Relaxed structures: In0.1875Ga0.8125As0.25Sb0.75/AlAs0.5Sb0.5 on GaSb(001)

Each layer is strained to the substrate's lattice, and an alloy is one quasirandom cell.

A superlattice of the two layers (Al24As20Ga19In5Sb28), relaxed in r2SCAN:
96
Lattice="8.6394 0 0 0 8.6394 0 0 0 35.2485" pbc="T T T"
Ga 4.288 4.184 0.637
Ga 0.032 4.291 0.57
In 0.078 0.02 0.704
Ga 4.224 0.127 0.808
Sb 6.495 4.202 2.085
Sb 2.15 4.308 2.182
As 2.21 0.047 2.303
Sb 6.417 0.126 2.268
Ga 2.087 2.121 3.735
In 6.44 6.429 3.732
Ga 2.197 6.563 3.66
Ga 6.577 2.218 3.824
As 0.027 2.243 5.186
Sb 4.313 2.171 5.253
Sb 0.106 6.406 5.262
Sb 4.215 6.494 5.38
Ga 0.043 4.198 6.744
In 0.01 0.125 6.769
Ga 4.289 4.281 6.825
Ga 4.307 0.06 6.857
Sb 2.161 4.252 8.347
Sb 6.483 4.276 8.318
Sb 6.411 0.042 8.437
Sb 2.225 0.056 8.454
Ga 2.182 6.439 9.824
Ga 6.453 6.454 9.853
Ga 2.185 2.194 9.997
Ga 6.445 2.184 10.004
As 0.026 2.233 11.284
Sb 0.016 6.397 11.311
As 4.278 2.164 11.397
Sb 4.296 6.461 11.428
In 0.121 0.104 12.847
Ga 0.023 4.195 12.777
Ga 4.299 4.176 12.847
Ga 4.201 0.129 12.881
Sb 6.406 0.136 14.324
Sb 6.507 4.166 14.305
Sb 2.138 4.274 14.382
As 2.236 0.055 14.45
In 6.473 6.478 15.839
Ga 2.18 6.566 15.809
Ga 2.099 2.087 15.936
Ga 6.564 2.136 15.991
As 0.01 2.114 17.378
Sb 4.326 2.147 17.439
Sb 0.095 6.509 17.437
Sb 4.238 6.499 17.478
Al 8.59 4.182 18.789
Al 0.01 0.123 18.892
Al 4.314 0.019 19.022
Al 4.4 4.31 18.959
As 6.523 0.03 20.263
As 2.119 0.056 20.303
As 6.544 4.289 20.251
Sb 2.122 4.281 20.353
Al 6.597 6.487 21.55
Al 6.504 2.149 21.638
Al 2.032 6.615 21.676
Al 2.147 2.04 21.793
As 4.37 2.114 23.021
As 8.597 2.126 23.042
Sb 4.353 6.506 23.034
As 8.592 6.521 23.042
Al 8.624 4.316 24.312
Al 8.526 0.013 24.415
Al 4.33 4.184 24.407
Al 4.449 0.117 24.511
Sb 2.133 0.037 25.9
As 6.523 0.048 25.895
Sb 2.123 4.277 25.905
Sb 6.511 4.292 25.917
Al 6.489 6.617 27.277
Al 6.595 2.041 27.397
Al 2.155 6.481 27.403
Al 2.023 2.15 27.519
Sb 4.354 2.118 28.88
As 8.582 2.117 28.911
Sb 4.369 6.528 28.882
Sb 8.591 6.506 28.897
Al 8.499 4.202 30.294
Al 8.618 0.102 30.395
Al 4.476 4.318 30.356
Al 4.328 0.008 30.498
Sb 2.155 4.305 31.683
As 2.119 0.031 31.756
As 6.51 0.028 31.797
As 6.499 4.288 31.807
Al 6.577 6.493 33.094
Al 2.048 6.568 33.102
Al 2.162 2.086 33.16
Al 6.469 2.141 33.173
As 0.019 2.217 34.431
As 4.286 2.107 34.506
As 0.001 6.422 34.476
Sb 4.304 6.521 34.559
